Relaxed structures: F-43m InP(100) on Cmcm SnSe(010)

2 cells of InP(100) on 2 of SnSe(010), with [001] along [101]; the film is strained by +2.2% and +1.6% in the plane and −2.3% along its normal. The learned potential PET-MAD placed the film on the substrate, for up to three pairs of terminations. DFT then relaxed up to 6 Å on each side of the interface, with the rest of the substrate held and the rest of the film rigid, and the same atoms of each slab alone.

The interface (16 In, 16 P, 16 Se and 16 Sn atoms), relaxed in r2SCAN+rVV10:
64
Lattice="4.2284 4.2553 0 -4.2284 4.2553 0 0 0 57.6" pbc="T T F"
Sn -3.308 4.089 6.672
Sn 0.921 4.089 6.672
Se -1.036 2.057 6.918
Se -1.036 6.312 6.918
Se -3.156 4.179 9.373
Se 1.073 4.179 9.373
Sn -1.209 1.939 9.621
Sn -1.209 6.195 9.621
Sn 1.057 2.128 12.609
Sn 1.057 6.383 12.609
Se -1.057 4.255 12.855
Se 3.171 4.255 12.855
Se 1.057 2.128 15.315
Se 1.057 6.383 15.315
Sn -1.057 4.255 15.561
Sn 3.171 4.255 15.561
Sn -3.171 4.255 18.478
Sn 1.057 4.255 18.478
Se -1.057 2.128 18.724
Se -1.057 6.383 18.724
Se -3.171 4.255 21.184
Se 1.057 4.255 21.184
Sn -1.057 2.128 21.43
Sn -1.057 6.383 21.43
Sn 1.387 1.782 24.411
Sn 1.593 6.152 24.382
Se -0.848 4.048 24.647
Se 3.453 4.158 24.633
Se 1.375 1.979 27.13
Se 1.273 6.228 27.273
Sn 3.308 3.944 27.416
Sn -0.957 4.193 27.442
In 2.048 6.134 29.956
P 2.194 3.751 30.435
P -2.031 4.262 30.441
In 0.065 3.982 31.957
In 0.059 8.278 31.955
P 0.077 1.874 33.411
P 0.09 6.13 33.389
In -2.031 6.129 34.844
In 2.197 6.129 34.844
P -2.031 4.001 36.276
P 2.197 4.001 36.276
In 0.083 4.001 37.719
In 0.083 8.256 37.719
P 0.083 1.873 39.15
P 0.083 6.129 39.15
In -2.031 6.129 40.593
In 2.197 6.129 40.593
P -2.031 4.001 42.025
P 2.197 4.001 42.025
In 0.083 4.001 43.468
In 0.083 8.256 43.468
P 0.083 1.873 44.899
P 0.083 6.129 44.899
In -2.031 6.129 46.343
In 2.197 6.129 46.343
P -2.03 4.007 47.769
P 2.198 3.995 47.77
In 0.084 4.003 49.229
In 0.084 8.259 49.226
P -0.175 1.877 50.741
P 0.366 6.132 50.743
In -2.017 6.123 50.93

The strained slab of F-43m InP(100) alone (16 In and 16 P atoms), relaxed in r2SCAN+rVV10:
32
Lattice="4.2284 4.2553 0 -4.2284 4.2553 0 0 0 34.56" pbc="T T F"
In 2.197 6.114 6.883
P 2.197 3.732 7.097
P -2.032 4.24 7.097
In 0.082 3.985 8.635
In 0.083 8.24 8.635
P 0.081 1.857 10.086
P 0.085 6.112 10.086
In -2.031 6.112 11.529
In 2.197 6.112 11.529
P -2.031 3.984 12.96
P 2.197 3.984 12.96
In 0.083 3.984 14.403
In 0.083 8.239 14.403
P 0.083 1.857 15.835
P 0.083 6.112 15.835
In -2.031 6.112 17.278
In 2.197 6.112 17.278
P -2.031 3.984 18.709
P 2.197 3.984 18.709
In 0.083 3.984 20.153
In 0.083 8.239 20.153
P 0.083 1.857 21.584
P 0.083 6.112 21.584
In -2.031 6.112 23.027
In 2.197 6.112 23.027
P -2.03 3.99 24.453
P 2.198 3.978 24.454
In 0.084 3.986 25.913
In 0.085 8.242 25.911
P -0.175 1.86 27.426
P 0.366 6.115 27.427
In -2.017 6.106 27.615

The interface (16 In, 16 P, 16 Se and 16 Sn atoms), relaxed in r2SCAN+rVV10:
64
Lattice="4.2284 4.2553 0 -4.2284 4.2553 0 0 0 60.48" pbc="T T F"
Sn -3.308 4.089 7.463
Sn 0.921 4.089 7.463
Se -1.036 2.057 7.709
Se -1.036 6.312 7.709
Se -3.156 4.179 10.164
Se 1.073 4.179 10.164
Sn -1.209 1.939 10.412
Sn -1.209 6.195 10.412
Sn 1.057 2.128 13.4
Sn 1.057 6.383 13.4
Se -1.057 4.255 13.646
Se 3.171 4.255 13.646
Se 1.057 2.128 16.106
Se 1.057 6.383 16.106
Sn -1.057 4.255 16.352
Sn 3.171 4.255 16.352
Sn -3.171 4.255 19.269
Sn 1.057 4.255 19.269
Se -1.057 2.128 19.515
Se -1.057 6.383 19.515
Se -3.171 4.255 21.974
Se 1.057 4.255 21.974
Sn -1.057 2.128 22.221
Sn -1.057 6.383 22.221
Sn 1.203 1.691 25.09
Sn 0.892 5.94 25.091
Se 3.167 3.932 25.45
Se -1.07 4.152 25.517
Se 0.887 2.099 27.84
Se 1.204 6.337 27.845
Sn 3.169 4.689 27.929
Sn -1.062 4.928 28.841
P 3.168 3.273 29.981
In 0.944 3.898 31.144
In -3.084 3.896 31.166
P 1.038 1.766 32.621
P 1.091 6.013 32.623
In -1.051 1.718 34.102
In -1.05 5.999 34.068
P -1.051 3.86 35.526
P 3.177 3.86 35.526
In -3.165 3.86 36.969
In 1.063 3.86 36.969
P 1.063 1.733 38.4
P 1.063 5.988 38.4
In -1.051 1.733 39.843
In -1.051 5.988 39.843
P -1.051 3.86 41.275
P 3.177 3.86 41.275
In -3.165 3.86 42.718
In 1.063 3.86 42.718
P 1.063 1.733 44.149
P 1.063 5.988 44.149
In -1.051 1.733 45.593
In -1.051 5.988 45.593
P -1.051 3.86 47.024
P 3.177 3.86 47.024
In -3.192 3.865 48.464
In 1.089 3.866 48.463
P 1.06 1.738 49.923
P 1.064 5.992 49.92
In -1.053 2.244 51.287
In -1.05 5.486 51.28
P -1.054 3.869 53.095

The strained slab of F-43m InP(100) alone (16 In and 16 P atoms), relaxed in r2SCAN+rVV10:
32
Lattice="4.2284 4.2553 0 -4.2284 4.2553 0 0 0 38.4" pbc="T T F"
P 3.17 3.531 7.39
In -3.675 3.849 9.171
In 1.558 3.849 9.171
P 1.038 1.705 10.544
P 1.075 5.961 10.545
In -1.057 1.686 12.023
In -1.057 5.905 11.996
P -1.056 3.797 13.444
P 3.172 3.797 13.444
In -3.17 3.797 14.888
In 1.058 3.797 14.888
P 1.058 1.67 16.319
P 1.058 5.925 16.319
In -1.056 1.67 17.762
In -1.056 5.925 17.762
P -1.056 3.797 19.194
P 3.172 3.797 19.194
In -3.17 3.797 20.637
In 1.058 3.797 20.637
P 1.058 1.67 22.068
P 1.058 5.925 22.068
In -1.056 1.67 23.512
In -1.056 5.925 23.512
P -1.056 3.797 24.943
P 3.172 3.797 24.943
In -3.197 3.802 26.383
In 1.085 3.803 26.382
P 1.055 1.675 27.842
P 1.059 5.929 27.839
In -1.058 2.181 29.206
In -1.055 5.423 29.199
P -1.059 3.806 31.014
